Relaxed structures: P63/mmc Hf(0001) on I4/mmm Ba2HfS4(110)

12 cells of Hf(0001) on 2 of Ba2HfS4(110), with [5-1-40] along [1-1-1]; the film is strained by +4.1% and +0.0% in the plane and −0.9% along its normal. The learned potential PET-MAD placed the film on the substrate, for up to three pairs of terminations. DFT then relaxed up to 6 Å on each side of the interface, with the rest of the substrate held and the rest of the film rigid, and the same atoms of each slab alone.

The interface (Ba28Hf74S56), relaxed in r2SCAN+rVV10:
158
Lattice="3.4805 7.8686 0 -10.4414 7.8686 0 0 0 50.4" pbc="T T F"
S -5.6 7.871 7.536
S 1.361 7.871 7.536
Hf -3.743 7.863 8.998
Hf 3.218 7.863 8.998
S 0.206 2.449 9.078
S -3.268 5.415 9.062
S -3.274 10.317 9.078
S -6.749 13.283 9.062
Ba -6.842 5.538 9.27
Ba 0.119 5.538 9.27
Ba -6.843 10.194 9.267
Ba 0.118 10.194 9.267
S -8.526 7.867 10.588
S -1.565 7.867 10.588
S -5.032 7.857 10.983
S 1.929 7.857 10.983
Hf -7.008 7.864 12.49
Hf -0.047 7.864 12.49
S -6.938 10.439 12.548
S 0.023 10.439 12.548
Ba 0.073 2.216 12.566
S -6.946 5.291 12.556
S 0.015 5.291 12.556
Ba -3.401 5.645 12.571
Ba -3.407 10.085 12.566
Ba -6.881 13.513 12.571
S -8.701 7.869 14.266
S -5.221 7.869 14.266
S -1.74 7.869 14.266
S 1.74 7.869 14.266
Hf 0 0 16.006
S 0 2.557 16.006
S -3.481 5.312 16.006
Ba -6.961 5.631 16.006
Ba 0 5.631 16.006
Hf -3.48 7.869 16.006
Ba -6.961 10.107 16.006
Ba 0 10.107 16.006
S -3.481 10.425 16.006
S -6.961 13.181 16.006
S -8.701 7.869 17.746
S -5.221 7.869 17.746
S -1.74 7.869 17.746
S 1.74 7.869 17.746
Ba 0 2.238 19.487
S -6.961 5.312 19.487
S 0 5.312 19.487
Ba -3.481 5.631 19.487
Hf -6.961 7.869 19.487
Hf 0 7.869 19.487
Ba -3.481 10.107 19.487
S -6.961 10.425 19.487
S 0 10.425 19.487
Ba -6.961 13.499 19.487
S -8.701 7.869 21.227
S -5.221 7.869 21.227
S -1.74 7.869 21.227
S 1.74 7.869 21.227
Hf 0 0 22.967
S 0 2.557 22.967
S -3.481 5.312 22.967
Ba -6.961 5.631 22.967
Ba 0 5.631 22.967
Hf -3.48 7.869 22.967
Ba -6.961 10.107 22.967
Ba 0 10.107 22.967
S -3.481 10.425 22.967
S -6.961 13.181 22.967
S -8.701 7.869 24.707
S -5.221 7.869 24.707
S -1.74 7.869 24.707
S 1.74 7.869 24.707
Ba -3.462 5.669 26.222
Ba -6.935 13.54 26.152
Ba -0.021 2.159 26.331
Ba -3.447 10.011 26.263
S -0.039 5.26 26.378
S -6.96 10.45 26.422
S -6.967 5.266 26.458
Hf -0.019 7.809 26.488
Hf -6.939 7.864 26.474
S -0.01 10.403 26.521
S 1.903 7.683 28.147
S -5.05 7.863 28.149
S -8.659 7.847 28.311
S -1.803 7.765 28.36
Ba -6.907 5.65 29.615
Ba -0.001 5.656 29.589
Ba -7.209 10.351 29.563
Ba 0.096 10.049 29.655
S -0.052 2.661 29.891
Hf 0.018 0.207 30.061
Hf -3.631 7.694 30.277
S -4.09 5.19 30.914
S -2.845 9.965 30.951
S -6.296 13.605 31.141
S -5.962 8.211 31.241
S 1.37 7.784 31.468
Hf 0.227 2.868 32.591
Hf -1.81 11.465 32.807
Hf -2.33 4.934 32.865
Hf -4.712 10.07 32.862
Hf -4.908 6.759 33.048
Hf -2.061 8.184 32.958
Hf -7.417 12.029 32.977
Hf -6.98 15.382 33.022
Hf 0.472 6.077 33.11
Hf -7.653 8.886 33.055
Hf -4.451 13.327 33.051
Hf 0.816 9.572 33.202
Hf -2.8 9.896 35.331
Hf -5.493 11.74 35.35
Hf -0.732 1.337 35.431
Hf -3.502 3.457 35.383
Hf -0.568 4.465 35.368
Hf -6.05 5.204 35.39
Hf 2.435 5.904 35.405
Hf -3.018 6.537 35.407
Hf -8.612 7.205 35.416
Hf -0.211 7.875 35.427
Hf -5.688 8.55 35.397
Hf -8.417 10.56 35.411
Hf 0.231 2.905 37.882
Hf -2.379 4.872 37.882
Hf 0.521 6.184 37.882
Hf -4.99 6.84 37.882
Hf -2.089 8.151 37.882
Hf -7.6 8.807 37.882
Hf 0.811 9.463 37.882
Hf -4.7 10.118 37.882
Hf -1.799 11.43 37.882
Hf -7.31 12.085 37.882
Hf -4.41 13.397 37.882
Hf -7.02 15.364 37.882
Hf -0.791 1.316 40.425
Hf -3.401 3.283 40.425
Hf -0.501 4.594 40.425
Hf -6.012 5.25 40.425
Hf 2.399 5.906 40.425
Hf -3.111 6.561 40.425
Hf -8.622 7.217 40.425
Hf -0.211 7.873 40.425
Hf -5.722 8.528 40.425
Hf -2.821 9.84 40.425
Hf -8.332 10.496 40.425
Hf -5.432 11.807 40.425
Hf 0.249 2.878 42.813
Hf -2.361 4.845 42.813
Hf 0.54 6.156 42.813
Hf -4.971 6.812 42.813
Hf -2.071 8.123 42.813
Hf -7.582 8.779 42.813
Hf 0.83 9.435 42.813
Hf -4.681 10.091 42.813
Hf -1.781 11.402 42.813
Hf -7.292 12.058 42.813
Hf -4.391 13.369 42.813
Hf -7.001 15.336 42.813

The strained slab of P63/mmc Hf(0001) alone (Hf60), relaxed in r2SCAN+rVV10:
60
Lattice="3.4805 7.8686 0 -10.4414 7.8686 0 0 0 23.04" pbc="T T F"
Hf 0.203 2.878 6.658
Hf -2.408 4.848 6.657
Hf 0.493 6.158 6.657
Hf -5.017 6.811 6.657
Hf -2.119 8.124 6.658
Hf -7.629 8.781 6.658
Hf 0.783 9.435 6.658
Hf -4.727 10.093 6.657
Hf -1.829 11.406 6.657
Hf -7.34 12.059 6.659
Hf -4.437 13.369 6.658
Hf -7.049 15.338 6.657
Hf -0.814 1.308 8.998
Hf -3.424 3.275 8.997
Hf -0.524 4.586 8.997
Hf -6.035 5.243 8.999
Hf 2.376 5.899 8.998
Hf -3.135 6.554 8.999
Hf -8.646 7.209 8.997
Hf -0.235 7.865 8.998
Hf -5.744 8.52 8.996
Hf -2.844 9.832 8.998
Hf -8.355 10.488 8.998
Hf -5.455 11.799 8.998
Hf 0.205 2.902 11.521
Hf -2.406 4.869 11.521
Hf 0.495 6.18 11.521
Hf -5.016 6.836 11.521
Hf -2.116 8.147 11.521
Hf -7.626 8.803 11.521
Hf 0.785 9.459 11.521
Hf -4.726 10.114 11.521
Hf -1.826 11.426 11.521
Hf -7.336 12.082 11.521
Hf -4.436 13.393 11.521
Hf -7.046 15.36 11.521
Hf -0.817 1.312 14.064
Hf -3.428 3.279 14.064
Hf -0.527 4.59 14.064
Hf -6.038 5.246 14.064
Hf 2.373 5.902 14.064
Hf -3.138 6.558 14.064
Hf -8.648 7.213 14.064
Hf -0.237 7.869 14.064
Hf -5.748 8.525 14.064
Hf -2.848 9.836 14.064
Hf -8.358 10.492 14.064
Hf -5.458 11.803 14.064
Hf 0.223 2.874 16.453
Hf -2.387 4.841 16.453
Hf 0.513 6.153 16.453
Hf -4.997 6.808 16.453
Hf -2.097 8.12 16.453
Hf -7.608 8.775 16.453
Hf 0.803 9.431 16.453
Hf -4.707 10.087 16.453
Hf -1.807 11.398 16.453
Hf -7.318 12.054 16.453
Hf -4.417 13.366 16.453
Hf -7.028 15.333 16.453
